Relaxed crystal structures

PbTi2O5 (Pmmn), relaxed in r2SCANh:
{"group": "Pmmn", "origin": 2, "cell": {"a": 3.737, "b": 11.554, "c": 5.072}, "sites": [["Pb", "2a", 0.25, 0.25, 0.121], ["Ti", "4e", 0.25, 0.5956, 0.3973], ["O", "2b", 0.25, 0.75, 0.5332], ["O", "4e", 0.25, 0.0742, 0.488], ["O", "4e", 0.25, 0.616, 0.0663]]}

Pb8Ti15MoO40 (Pm), relaxed in r2SCANh:
{"group": "Pm", "cell": {"a": 10.054, "b": 7.717, "c": 10.82, "beta": 89.65}, "sites": [["Mo", "1a", 0.1494, 0, 0.5729], ["Ti", "1a", 0.7575, 0, 0.6061], ["Ti", "1a", 0.2743, 0, 0.8864], ["Ti", "1a", 0.6455, 0, 0.9044], ["Pb", "1a", 0.0628, 0, 0.1857], ["Pb", "1a", 0.5482, 0, 0.3202], ["O", "1a", 0.2766, 0, 0.7038], ["O", "1a", 0.7738, 0, 0.7825], ["O", "1a", 0.3139, 0, 0.065], ["O", "1a", 0.7083, 0, 0.0782], ["O", "1a", 0.2237, 0, 0.3932], ["O", "1a", 0.8058, 0, 0.4302], ["O", "1a", -0.0131, 0, 0.6174], ["O", "1a", 0.5841, 0, 0.5873], ["O", "1a", 0.0953, 0, 0.9011], ["O", "1a", 0.483, 0, 0.8474], ["Ti", "1b", 0.1425, 0.5, 0.5921], ["Ti", "1b", 0.774, 0.5, 0.6076], ["Ti", "1b", 0.2781, 0.5, 0.892], ["Ti", "1b", 0.6404, 0.5, 0.9044], ["Pb", "1b", 0.0431, 0.5, 0.1603], ["Pb", "1b", 0.5403, 0.5, 0.3496], ["O", "1b", 0.2639, 0.5, 0.7217], ["O", "1b", 0.7658, 0.5, 0.7821], ["O", "1b", 0.3516, 0.5, 0.0616], ["O", "1b", 0.6906, 0.5, 0.0816], ["O", "1b", 0.1821, 0.5, 0.4118], ["O", "1b", 0.8403, 0.5, 0.4322], ["O", "1b", -0.0171, 0.5, 0.6505], ["O", "1b", 0.5987, 0.5, 0.5691], ["O", "1b", 0.099, 0.5, 0.9383], ["O", "1b", 0.4831, 0.5, 0.8381], ["Pb", "2c", 0.4496, 0.2527, 0.6593], ["Pb", "2c", 0.9618, 0.2538, 0.8559], ["Ti", "2c", 0.3536, 0.2492, 0.0917], ["Ti", "2c", 0.7264, 0.2518, 0.1042], ["Ti", "2c", 0.2266, 0.2536, 0.3953], ["Ti", "2c", 0.8511, 0.247, 0.4075], ["O", "2c", 0.2257, 0.2645, 0.2116], ["O", "2c", 0.7334, 0.2524, 0.2793], ["O", "2c", 0.185, 0.257, 0.5721], ["O", "2c", 0.7939, 0.2484, 0.5807], ["O", "2c", 0.2982, 0.2495, 0.9153], ["O", "2c", 0.6641, 0.2504, 0.9327], ["O", "2c", 0.5123, 0.2243, 0.1552], ["O", "2c", 0.9029, 0.26, 0.0694], ["O", "2c", 0.4033, 0.267, 0.4235], ["O", "2c", 1.0153, 0.2175, 0.3552]]}

PbTi2O5 (Pnma), no spin, relaxed in r2SCANh:
{"group": "Pnma", "cell": {"a": 10.108, "b": 3.809, "c": 10.793}, "sites": [["Pb", "4c", 0.0385, 0.25, 0.1559], ["Ti", "4c", 0.134, 0.25, 0.5915], ["Ti", "4c", 0.2799, 0.25, 0.8858], ["O", "4c", 0.1055, 0.25, 0.9264], ["O", "4c", 0.1952, 0.25, 0.4116], ["O", "4c", 0.2634, 0.25, 0.707], ["O", "4c", 0.3587, 0.25, 0.0546], ["O", "4c", 0.4841, 0.25, 0.8256]]}

Pb7CuTi15NbO40 (Cm), relaxed in r2SCANh:
{"group": "Cm", "cell": {"a": 10.135, "b": 14.902, "c": 11.631, "beta": 89.61}, "sites": [["Ti", "2a", 0.1999, 0, 0.5935], ["Ti", "2a", 0.6987, 0, 0.5956], ["Nb", "2a", 0.1969, 0, 0.9071], ["Ti", "2a", 0.7023, 0, 0.9043], ["Cu", "2a", 1.0157, 0, 0.3869], ["Pb", "2a", 0.5636, 0, 0.2521], ["O", "2a", 0.2628, 0, 0.7515], ["O", "2a", 0.7683, 0, 0.7489], ["O", "2a", 0.2567, 0, 0.0711], ["O", "2a", 0.7538, 0, 0.0706], ["O", "2a", 0.2365, 0, 0.4265], ["O", "2a", 0.7329, 0, 0.4261], ["O", "2a", 0.0331, 0, 0.611], ["O", "2a", 0.5331, 0, 0.6191], ["O", "2a", 0.0247, 0, 0.8908], ["O", "2a", 0.5363, 0, 0.8842], ["Ti", "4b", 0.2033, 0.2503, 0.5944], ["Ti", "4b", 0.1992, 0.2527, 0.9041], ["Pb", "4b", 0.062, 0.2412, 0.2433], ["O", "4b", 0.2701, 0.2508, 0.7488], ["O", "4b", 0.2405, 0.251, 0.0717], ["O", "4b", 0.2542, 0.2518, 0.4292], ["O", "4b", 0.0366, 0.2525, 0.6154], ["O", "4b", 0.0344, 0.2537, 0.8793], ["Pb", "4b", 0.4456, 0.1268, 0.7471], ["Pb", "4b", 0.9358, 0.1276, 0.7447], ["Ti", "4b", 0.3029, 0.1265, 0.0997], ["Ti", "4b", 0.8085, 0.1252, 0.095], ["Ti", "4b", 0.3016, 0.1241, 0.4022], ["Ti", "4b", 0.8057, 0.123, 0.4022], ["O", "4b", 0.2398, 0.1318, 0.2503], ["O", "4b", 0.7444, 0.1256, 0.2504], ["O", "4b", 0.2564, 0.1246, 0.5748], ["O", "4b", 0.7614, 0.1236, 0.5748], ["O", "4b", 0.254, 0.1259, 0.9254], ["O", "4b", 0.7604, 0.1251, 0.9234], ["O", "4b", 0.4682, 0.1284, 0.1149], ["O", "4b", 0.9728, 0.1362, 0.1075], ["O", "4b", 0.4665, 0.1163, 0.3848], ["O", "4b", 0.9763, 0.123, 0.3887]]}

Pb7PtTi16O40 (Amm2), relaxed in r2SCANh:
{"group": "Amm2", "cell": {"a": 11.554, "b": 14.7, "c": 10.504}, "sites": [["Pt", "2a", 0, 0, 0.9479], ["Pb", "2a", 0, 0, 0.5407], ["Ti", "4c", 0.346, 0, 0.2107], ["Ti", "4c", 0.349, 0, 0.6918], ["O", "2b", 0.5, 0, 0.2784], ["O", "2b", 0.5, 0, 0.7632], ["O", "4c", 0.1805, 0, 0.2653], ["O", "4c", 0.1736, 0, 0.709], ["O", "4c", 0.3684, 0, 0.0506], ["O", "4c", 0.3736, 0, 0.5318], ["Ti", "8f", 0.3467, 0.2509, 0.203], ["Pb", "4d", 0, 0.2453, 0.0572], ["O", "4e", 0.5, 0.2559, 0.2709], ["O", "8f", 0.1759, 0.2532, 0.243], ["O", "8f", 0.3682, 0.2453, 0.0429], ["Pb", "4e", 0.5, 0.1262, 0.4408], ["Pb", "4e", 0.5, 0.1233, 0.9481], ["Ti", "8f", 0.1511, 0.1266, 0.3046], ["Ti", "8f", 0.1489, 0.1192, 0.7846], ["O", "4d", 0, 0.1293, 0.2418], ["O", "4d", 0, 0.1289, 0.7076], ["O", "8f", 0.3248, 0.1276, 0.2629], ["O", "8f", 0.3201, 0.1215, 0.7565], ["O", "8f", 0.1317, 0.1344, 0.4655], ["O", "8f", 0.1192, 0.1011, 0.9458]]}

Pb8Ti15TcO39N (Cm), relaxed in r2SCANh:
{"group": "Cm", "cell": {"a": 10.074, "b": 15.003, "c": 11.567, "beta": 90.05}, "sites": [["Tc", "2a", 0.1932, 0, 0.5883], ["Ti", "2a", 0.6974, 0, 0.596], ["Ti", "2a", 0.1997, 0, 0.9039], ["Ti", "2a", 0.6961, 0, 0.9044], ["Pb", "2a", 0.063, 0, 0.2485], ["Pb", "2a", 0.5611, 0, 0.2486], ["O", "2a", 0.2674, 0, 0.7513], ["O", "2a", 0.763, 0, 0.7503], ["O", "2a", 0.2471, 0, 0.0748], ["O", "2a", 0.7413, 0, 0.0742], ["O", "2a", 0.2545, 0, 0.4201], ["O", "2a", 0.7442, 0, 0.4262], ["N", "2a", 0.0338, 0, 0.5967], ["O", "2a", 0.5298, 0, 0.6153], ["O", "2a", 0.0328, 0, 0.8852], ["O", "2a", 0.5294, 0, 0.8845], ["Ti", "4b", 0.1988, 0.2504, 0.5957], ["Ti", "4b", 0.1981, 0.2491, 0.9062], ["Pb", "4b", 0.0621, 0.2491, 0.2507], ["O", "4b", 0.2666, 0.252, 0.7518], ["O", "4b", 0.2466, 0.2504, 0.0742], ["O", "4b", 0.2428, 0.2505, 0.4253], ["O", "4b", 0.0326, 0.2475, 0.6173], ["O", "4b", 0.0308, 0.2463, 0.8864], ["Pb", "4b", 0.4369, 0.1228, 0.7477], ["Pb", "4b", 0.937, 0.1297, 0.7581], ["Ti", "4b", 0.3038, 0.125, 0.0955], ["Ti", "4b", 0.801, 0.1244, 0.0956], ["Ti", "4b", 0.3054, 0.1266, 0.405], ["Ti", "4b", 0.8004, 0.1247, 0.4046], ["O", "4b", 0.2369, 0.1264, 0.2499], ["O", "4b", 0.733, 0.1244, 0.2498], ["O", "4b", 0.264, 0.1277, 0.5754], ["O", "4b", 0.7534, 0.1248, 0.574], ["O", "4b", 0.256, 0.1255, 0.9264], ["O", "4b", 0.755, 0.1249, 0.9257], ["O", "4b", 0.4706, 0.1246, 0.1146], ["O", "4b", 0.9676, 0.1222, 0.1157], ["O", "4b", 0.4718, 0.1289, 0.3848], ["O", "4b", 0.967, 0.1253, 0.3838]]}

Pb8Ti15MoO40 (Cm), relaxed in r2SCANh:
{"group": "Cm", "cell": {"a": 10.034, "b": 15.023, "c": 11.555, "beta": 90.05}, "sites": [["Mo", "2a", 0.1877, 0, 0.5855], ["Ti", "2a", 0.6964, 0, 0.5957], ["Ti", "2a", 0.2005, 0, 0.9026], ["Ti", "2a", 0.6937, 0, 0.9048], ["Pb", "2a", 0.0633, 0, 0.2443], ["Pb", "2a", 0.5611, 0, 0.2491], ["O", "2a", 0.2641, 0, 0.7476], ["O", "2a", 0.761, 0, 0.7507], ["O", "2a", 0.2471, 0, 0.0744], ["O", "2a", 0.7403, 0, 0.0743], ["O", "2a", 0.2579, 0, 0.4188], ["O", "2a", 0.7446, 0, 0.4262], ["O", "2a", 0.02, 0, 0.5968], ["O", "2a", 0.528, 0, 0.6141], ["O", "2a", 0.0328, 0, 0.8851], ["O", "2a", 0.5261, 0, 0.885], ["Ti", "4b", 0.1984, 0.2505, 0.5952], ["Ti", "4b", 0.1974, 0.2489, 0.9063], ["Pb", "4b", 0.0628, 0.249, 0.2519], ["O", "4b", 0.266, 0.2521, 0.7518], ["O", "4b", 0.2475, 0.2503, 0.0738], ["O", "4b", 0.2424, 0.2508, 0.4249], ["O", "4b", 0.0315, 0.2474, 0.6168], ["O", "4b", 0.0294, 0.246, 0.8867], ["Pb", "4b", 0.4365, 0.1235, 0.7477], ["Pb", "4b", 0.9351, 0.1295, 0.7589], ["Ti", "4b", 0.3047, 0.125, 0.0951], ["Ti", "4b", 0.8006, 0.1243, 0.0952], ["Ti", "4b", 0.3059, 0.1263, 0.4057], ["Ti", "4b", 0.801, 0.1246, 0.4049], ["O", "4b", 0.2378, 0.1267, 0.2497], ["O", "4b", 0.7337, 0.1243, 0.2498], ["O", "4b", 0.2629, 0.1272, 0.5761], ["O", "4b", 0.7528, 0.1248, 0.5742], ["O", "4b", 0.2564, 0.1255, 0.9256], ["O", "4b", 0.7535, 0.1247, 0.9254], ["O", "4b", 0.4721, 0.1242, 0.1141], ["O", "4b", 0.9681, 0.1214, 0.1146], ["O", "4b", 0.4731, 0.1296, 0.3861], ["O", "4b", 0.9685, 0.1251, 0.3847]]}

Pb8RhTi15O39F (Cm), relaxed in r2SCANh:
{"group": "Cm", "cell": {"a": 9.508, "b": 15.167, "c": 11.638, "beta": 89.67}, "sites": [["Rh", "2a", 0.267, 0, 0.5902], ["Ti", "2a", 0.6697, 0, 0.5887], ["Ti", "2a", 0.196, 0, 0.9072], ["Ti", "2a", 0.6923, 0, 0.9057], ["Pb", "2a", 0.0666, 0, 0.2573], ["Pb", "2a", 0.5607, 0, 0.2446], ["O", "2a", 0.2704, 0, 0.7609], ["O", "2a", 0.7374, 0, 0.7425], ["O", "2a", 0.2524, 0, 0.0755], ["O", "2a", 0.7475, 0, 0.0733], ["O", "2a", 0.2633, 0, 0.4153], ["O", "2a", 0.7348, 0, 0.4262], ["F", "2a", 0.0592, 0, 0.6021], ["O", "2a", 0.4858, 0, 0.5965], ["O", "2a", 0.0185, 0, 0.8875], ["O", "2a", 0.5159, 0, 0.8996], ["Ti", "4b", 0.1967, 0.2502, 0.5941], ["Ti", "4b", 0.1947, 0.2501, 0.9083], ["Pb", "4b", 0.0636, 0.2479, 0.2496], ["O", "4b", 0.2612, 0.2529, 0.7521], ["O", "4b", 0.2481, 0.2509, 0.0741], ["O", "4b", 0.2468, 0.2512, 0.4256], ["O", "4b", 0.0204, 0.2428, 0.6144], ["O", "4b", 0.0173, 0.2448, 0.8882], ["Pb", "4b", 0.436, 0.13, 0.7609], ["Pb", "4b", 0.9373, 0.1233, 0.7457], ["Ti", "4b", 0.3059, 0.1254, 0.0942], ["Ti", "4b", 0.8059, 0.1241, 0.092], ["Ti", "4b", 0.3121, 0.1267, 0.4088], ["Ti", "4b", 0.7965, 0.1241, 0.4055], ["O", "4b", 0.2458, 0.1281, 0.2514], ["O", "4b", 0.74, 0.1235, 0.248], ["O", "4b", 0.2695, 0.1323, 0.5766], ["O", "4b", 0.739, 0.1222, 0.5736], ["O", "4b", 0.2537, 0.1266, 0.9265], ["O", "4b", 0.7499, 0.1246, 0.9246], ["O", "4b", 0.4829, 0.127, 0.1079], ["O", "4b", 0.9825, 0.1238, 0.1098], ["O", "4b", 0.4886, 0.1292, 0.3902], ["O", "4b", 0.9738, 0.1215, 0.391]]}

Pb6BiCuTi16O40 (P1), relaxed in r2SCANh:
{"group": "P1", "cell": {"a": 10.086, "b": 8.973, "c": 11.595, "alpha": 89.87, "beta": 89.86, "gamma": 55.77}, "sites": [["Cu", "1a", 0.0129, 0.0083, 0.3863], ["Pb", "1a", 0.5581, 0.0056, 0.2541], ["Ti", "1a", 0.2023, -0.0013, 0.597], ["Ti", "1a", 0.6959, 0.0015, 0.596], ["Ti", "1a", 0.2014, -0.0021, 0.9069], ["Ti", "1a", 0.7023, 0.0013, 0.9055], ["O", "1a", 0.2649, -0.0005, 0.752], ["O", "1a", 0.7655, 0.001, 0.7503], ["O", "1a", 0.2638, -0.0034, 0.0714], ["O", "1a", 0.7551, 0.003, 0.0736], ["O", "1a", 0.2376, -0.0007, 0.4257], ["O", "1a", 0.7294, 0.0019, 0.4239], ["O", "1a", 0.0342, -0.0015, 0.6112], ["O", "1a", 0.5291, 0.0027, 0.6185], ["O", "1a", 0.0341, -0.0014, 0.8885], ["O", "1a", 0.5349, 0.0025, 0.8882], ["Bi", "1a", 0.8296, 0.4858, 0.2344], ["Pb", "1a", 0.2991, 0.5201, 0.2453], ["Ti", "1a", 0.9493, 0.5019, 0.5952], ["Ti", "1a", 0.4535, 0.4984, 0.595], ["Ti", "1a", 0.945, 0.5006, 0.9051], ["Ti", "1a", 0.4492, 0.4988, 0.9043], ["O", "1a", 0.0139, 0.5029, 0.7503], ["O", "1a", 0.5199, 0.4967, 0.7496], ["O", "1a", 0.9759, 0.5012, 0.0782], ["O", "1a", 0.487, 0.497, 0.0745], ["O", "1a", 0.9977, 0.5041, 0.4277], ["O", "1a", 0.503, 0.4963, 0.427], ["O", "1a", 0.7821, 0.5028, 0.6149], ["O", "1a", 0.2872, 0.4973, 0.6151], ["O", "1a", 0.7793, 0.5007, 0.8816], ["O", "1a", 0.2835, 0.4976, 0.8811], ["Pb", "1a", 0.3144, 0.2512, 0.7519], ["Pb", "1a", 0.8167, 0.2492, 0.75], ["Ti", "1a", 0.1787, 0.2452, 0.0963], ["Ti", "1a", 0.6798, 0.2552, 0.0971], ["Ti", "1a", 0.1742, 0.2477, 0.4032], ["Ti", "1a", 0.6821, 0.2488, 0.402], ["O", "1a", 0.0976, 0.2687, 0.2492], ["O", "1a", 0.6152, 0.2499, 0.2498], ["O", "1a", 0.1309, 0.25, 0.574], ["O", "1a", 0.6392, 0.2468, 0.5725], ["O", "1a", 0.1287, 0.2529, 0.9273], ["O", "1a", 0.637, 0.2516, 0.9268], ["O", "1a", 0.3373, 0.2587, 0.1159], ["O", "1a", 0.828, 0.2922, 0.117], ["O", "1a", 0.3476, 0.232, 0.3834], ["O", "1a", 0.8496, 0.2571, 0.3816], ["Pb", "1a", 0.5658, 0.7489, 0.7505], ["Pb", "1a", 0.0667, 0.7479, 0.7512], ["Ti", "1a", 0.4309, 0.7454, 0.0984], ["Ti", "1a", 0.9294, 0.7513, 0.0955], ["Ti", "1a", 0.4273, 0.7501, 0.4012], ["Ti", "1a", 0.9248, 0.7556, 0.4039], ["O", "1a", 0.3692, 0.7383, 0.249], ["O", "1a", 0.8658, 0.7422, 0.2506], ["O", "1a", 0.3846, 0.7493, 0.5739], ["O", "1a", 0.881, 0.7543, 0.5734], ["O", "1a", 0.384, 0.746, 0.9264], ["O", "1a", 0.8841, 0.7482, 0.9269], ["O", "1a", 0.6116, 0.7191, 0.119], ["O", "1a", 0.1068, 0.7249, 0.1089], ["O", "1a", 0.5904, 0.7563, 0.3809], ["O", "1a", 0.0927, 0.7612, 0.3885]]}

Pb8Ti15TcO39N (Pm), relaxed in r2SCANh:
{"group": "Pm", "cell": {"a": 10.07, "b": 7.668, "c": 10.94, "beta": 89.85}, "sites": [["Tc", "1a", 0.143, 0, 0.5845], ["Ti", "1a", 0.7574, 0, 0.6064], ["Ti", "1a", 0.2713, 0, 0.8903], ["Ti", "1a", 0.6462, 0, 0.9034], ["Pb", "1a", 0.0594, 0, 0.1952], ["Pb", "1a", 0.5534, 0, 0.3216], ["O", "1a", 0.2733, 0, 0.7161], ["O", "1a", 0.7708, 0, 0.7816], ["O", "1a", 0.3238, 0, 0.0641], ["O", "1a", 0.7108, 0, 0.0761], ["O", "1a", 0.2088, 0, 0.4054], ["O", "1a", 0.8099, 0, 0.4321], ["N", "1a", 0.9908, 0, 0.6314], ["O", "1a", 0.5835, 0, 0.5871], ["O", "1a", 0.0937, 0, 0.9123], ["O", "1a", 0.4847, 0, 0.8436], ["Ti", "1b", 0.1454, 0.5, 0.5922], ["Ti", "1b", 0.7711, 0.5, 0.6086], ["Ti", "1b", 0.2761, 0.5, 0.8948], ["Ti", "1b", 0.6412, 0.5, 0.9036], ["Pb", "1b", 0.0386, 0.5, 0.154], ["Pb", "1b", 0.5497, 0.5, 0.3547], ["O", "1b", 0.2588, 0.5, 0.7257], ["O", "1b", 0.7658, 0.5, 0.7816], ["O", "1b", 0.3444, 0.5, 0.0658], ["O", "1b", 0.6886, 0.5, 0.0801], ["O", "1b", 0.195, 0.5, 0.4122], ["O", "1b", 0.8307, 0.5, 0.4322], ["O", "1b", 0.9849, 0.5, 0.6451], ["O", "1b", 0.5964, 0.5, 0.5727], ["O", "1b", 0.0972, 0.5, 0.9365], ["O", "1b", 0.482, 0.5, 0.8407], ["Pb", "2c", 0.4446, 0.246, 0.6672], ["Pb", "2c", 0.9608, 0.2519, 0.8569], ["Ti", "2c", 0.3566, 0.2479, 0.0929], ["Ti", "2c", 0.7258, 0.2522, 0.1042], ["Ti", "2c", 0.2351, 0.2556, 0.391], ["Ti", "2c", 0.8522, 0.2484, 0.4074], ["O", "2c", 0.2299, 0.2499, 0.2141], ["O", "2c", 0.7368, 0.2489, 0.2773], ["O", "2c", 0.1908, 0.2558, 0.5656], ["O", "2c", 0.7946, 0.2484, 0.5804], ["O", "2c", 0.2996, 0.2504, 0.9185], ["O", "2c", 0.6651, 0.2503, 0.9325], ["O", "2c", 0.5162, 0.2283, 0.1535], ["O", "2c", 0.9024, 0.2673, 0.0688], ["O", "2c", 0.4094, 0.2596, 0.4152], ["O", "2c", 0.0146, 0.2309, 0.3526]]}

KPb7Ti15TcO40 (Cm), relaxed in r2SCANh:
{"group": "Cm", "cell": {"a": 10.196, "b": 14.978, "c": 11.542, "beta": 90.3}, "sites": [["Tc", "2a", 0.1929, 0, 0.5883], ["Ti", "2a", 0.6938, 0, 0.5963], ["Ti", "2a", 0.2041, 0, 0.9027], ["Ti", "2a", 0.694, 0, 0.9044], ["Pb", "2a", 0.0587, 0, 0.2449], ["K", "2a", 0.5515, 0, 0.2511], ["O", "2a", 0.2691, 0, 0.7442], ["O", "2a", 0.7606, 0, 0.7508], ["O", "2a", 0.2516, 0, 0.071], ["O", "2a", 0.7428, 0, 0.0718], ["O", "2a", 0.2601, 0, 0.4307], ["O", "2a", 0.745, 0, 0.4293], ["O", "2a", 0.0321, 0, 0.5946], ["O", "2a", 0.528, 0, 0.6156], ["O", "2a", 0.0399, 0, 0.8832], ["O", "2a", 0.5283, 0, 0.8841], ["Ti", "4b", 0.1977, 0.2506, 0.5969], ["Ti", "4b", 0.1974, 0.2483, 0.9059], ["Pb", "4b", 0.0607, 0.2536, 0.2491], ["O", "4b", 0.2689, 0.2512, 0.7516], ["O", "4b", 0.2426, 0.2496, 0.0724], ["O", "4b", 0.244, 0.2496, 0.4295], ["O", "4b", 0.0339, 0.2464, 0.6198], ["O", "4b", 0.0318, 0.2443, 0.8839], ["Pb", "4b", 0.4397, 0.1235, 0.7486], ["Pb", "4b", 0.9322, 0.1312, 0.7618], ["Ti", "4b", 0.3051, 0.126, 0.095], ["Ti", "4b", 0.7975, 0.1235, 0.0973], ["Ti", "4b", 0.3074, 0.1293, 0.4031], ["Ti", "4b", 0.799, 0.1234, 0.4043], ["O", "4b", 0.2409, 0.123, 0.2504], ["O", "4b", 0.7346, 0.1301, 0.2505], ["O", "4b", 0.2609, 0.1234, 0.5768], ["O", "4b", 0.7488, 0.1252, 0.5759], ["O", "4b", 0.2589, 0.1254, 0.9232], ["O", "4b", 0.7527, 0.1256, 0.924], ["O", "4b", 0.4687, 0.1336, 0.1124], ["O", "4b", 0.9625, 0.12, 0.1152], ["O", "4b", 0.4709, 0.1364, 0.387], ["O", "4b", 0.9637, 0.1205, 0.3864]]}

Pb7PdTi16O40 (Amm2), relaxed in r2SCANh:
{"group": "Amm2", "cell": {"a": 11.561, "b": 14.73, "c": 10.416}, "sites": [["Pd", "2a", 0, 0, 0.9551], ["Pb", "2a", 0, 0, 0.5427], ["Ti", "4c", 0.3457, 0, 0.2089], ["Ti", "4c", 0.3485, 0, 0.6926], ["O", "2b", 0.5, 0, 0.2763], ["O", "2b", 0.5, 0, 0.7638], ["O", "4c", 0.1805, 0, 0.264], ["O", "4c", 0.1735, 0, 0.7132], ["O", "4c", 0.368, 0, 0.0474], ["O", "4c", 0.3726, 0, 0.5314], ["Ti", "8f", 0.3463, 0.2508, 0.2021], ["Pb", "4d", 0, 0.2454, 0.0587], ["O", "4e", 0.5, 0.2551, 0.2693], ["O", "8f", 0.1757, 0.2529, 0.2435], ["O", "8f", 0.367, 0.246, 0.0406], ["Pb", "4e", 0.5, 0.1263, 0.4401], ["Pb", "4e", 0.5, 0.1232, 0.9465], ["Ti", "8f", 0.1513, 0.1262, 0.3047], ["Ti", "8f", 0.1499, 0.1199, 0.7871], ["O", "4d", 0, 0.1291, 0.2415], ["O", "4d", 0, 0.1276, 0.7118], ["O", "8f", 0.3247, 0.1274, 0.2617], ["O", "8f", 0.3208, 0.1219, 0.7569], ["O", "8f", 0.1322, 0.1333, 0.4668], ["O", "8f", 0.1196, 0.1014, 0.9485]]}
